Relaxed crystal structures

BaFe2O3 (Immm), relaxed in r2SCAN+U:
{"group": "Immm", "cell": {"a": 4.429, "b": 10.658, "c": 3.459}, "sites": [["Ba", "2a", 0, 0, 0], ["Fe", "4g", 0, 0.3153, 0], ["O", "2d", 0.5, 0, 0.5], ["O", "4h", 0, 0.2048, 0.5]]}

Ba4Fe3O8 (I4/mmm), relaxed in r2SCAN+U:
{"group": "I4/mmm", "cell": {"a": 4.021, "c": 29.101}, "sites": [["Ba", "4e", 0.5, 0.5, 0.0666], ["Ba", "4e", 0.5, 0.5, 0.1992], ["Fe", "2a", 0, 0, 0], ["Fe", "4e", 0, 0, 0.1422], ["O", "4c", 0, 0.5, 0], ["O", "8g", 0, 0.5, 0.1303], ["O", "4e", 0, 0, 0.2071]]}

BaFe2O3 (Imm2), relaxed in r2SCAN+U:
{"group": "Imm2", "cell": {"a": 4.427, "b": 10.63, "c": 3.474}, "sites": [["Ba", "2a", 0, 0, 0.98], ["Fe", "4d", 0, 0.3141, 0.0227], ["O", "2b", 0, 0.5, 0.9669], ["O", "4d", 0, 0.2062, 0.5002]]}

BaFe4O5 (Immm), relaxed in r2SCAN+U:
{"group": "Immm", "cell": {"a": 4.268, "b": 16.656, "c": 3.437}, "sites": [["Ba", "2a", 0, 0, 0], ["Fe", "4g", 0, 0.2013, 0], ["Fe", "4g", 0, 0.38, 0], ["O", "2d", 0.5, 0, 0.5], ["O", "4h", 0, 0.128, 0.5], ["O", "4h", 0, 0.302, 0.5]]}

Ba3Fe3O7 (P4/mmm), relaxed in r2SCAN+U:
{"group": "P4/mmm", "cell": {"a": 4.01, "c": 11.938}, "sites": [["Ba", "2h", 0.5, 0.5, 0.1629], ["Ba", "1d", 0.5, 0.5, 0.5], ["Fe", "1a", 0, 0, 0], ["Fe", "2g", 0, 0, 0.342], ["O", "2f", 0, 0.5, 0], ["O", "4i", 0, 0.5, 0.3169], ["O", "1b", 0, 0, 0.5]]}

Ba4Fe3O7 (Immm), relaxed in r2SCAN+U:
{"group": "Immm", "cell": {"a": 3.82, "b": 4.095, "c": 29.602}, "sites": [["Ba", "4i", 0.5, 0.5, 0.0683], ["Ba", "4i", 0.5, 0.5, 0.2033], ["Fe", "2a", 0, 0, 0], ["Fe", "4i", 0, 0, 0.1368], ["O", "2d", 0, 0.5, 0], ["O", "4j", 0, 0.5, 0.137], ["O", "4i", 0, 0, 0.0683], ["O", "4i", 0, 0, 0.2043]]}

Ba4Fe3O7 (Imm2), relaxed in r2SCAN+U:
{"group": "Imm2", "cell": {"a": 4.204, "b": 29.152, "c": 3.739}, "sites": [["Ba", "4d", 0, 0.4332, 0], ["Ba", "4d", 0, 0.1625, 0.0017], ["Fe", "2a", 0, 0, -0.0003], ["Fe", "4d", 0, 0.2743, 0.0336], ["O", "2b", 0, 0.5, 0.5003], ["O", "4d", 0, 0.0683, -0.001], ["O", "4d", 0, 0.3418, 0.9971], ["O", "4d", 0, 0.238, 0.5167]]}
